Cubic Fr2NaAlCl6 from first principles

The starting structure is a guess, made by putting other elements into another crystal's structure, with its cell estimated from like compounds, by learned potentials and a fit to DFT's volumes.

How was it computed?
HSE06: hybrid DFT (our DFT code), gave the structure
r2SCAN: meta-GGA DFT (our DFT code), relaxed for itself
PET-MAD-S 1.6: machine-learned potential, relaxed for itself

Computing times, on virtual CPUs of a shared AMD EPYC server
Method | k-points | One run
HSE06 (our DFT code) | 4×4×4 | 32 s on 4 CPUs
HSE06 (VASP) | 2×2×2 | not given
r2SCAN (our DFT code) | 4×4×4 | 21 s on 1 CPU
r2SCAN+rVV10 (our DFT code) | 4×4×4 | 21 s on 2 CPUs
sX-LDA (VASP) | 2×2×2 | not given
PET-MAD-S 1.6 | n/a | under 1 s on 1 CPU
One run is the wall time to compute the 10-atom cell from scratch, at fixed geometry with those k-points, plus any analysis of its bands, orbitals and charges, which differs between methods. Semilocal runs correct the energies, forces and stresses of HSE06 (VASP) for a coarse k-mesh, and a single run's time leaves them out.

What does the calculation predict?
Property | Method and value
Band gap (eV) | HSE06 gives 5.39, r2SCAN gives 4.76
Formation energy (eV/atom) | HSE06 gives −1.918, r2SCAN gives −2.086, PET-MAD-S 1.6 gives −2.106
Volume per atom (Å³) | HSE06 gives 28.65, r2SCAN gives 28.09, PET-MAD-S 1.6 gives 27.91
Bulk modulus (GPa) | PET-MAD-S 1.6 gives 25
Harmonic-mean electron mass (m_e) | r2SCAN gives 0.438

In HSE06 the gap is direct; the valence edge is mainly Cl p; the conduction edge is mainly Al s, Cl s and Na s.

What is known of its stability?
At 0 K, PBEsol in our DFT code finds no imaginary vibration at the zone centre.

Where are the atoms?
The crystal is cubic (Fm-3m). Its primitive cell in POSCAR format:
Fr2NaAlCl6
1.0
0 5.2322 5.2322
5.2322 0 5.2322
5.2322 5.2322 0
Na Al Cl Fr
1 1 6 2
Direct
0 0 0
0.5 0.5 0.5
0.7245 0.2755 0.2755
0.2755 0.7245 0.7245
0.2755 0.7245 0.2755
0.7245 0.2755 0.7245
0.2755 0.2755 0.7245
0.7245 0.7245 0.2755
0.25 0.25 0.25
0.75 0.75 0.75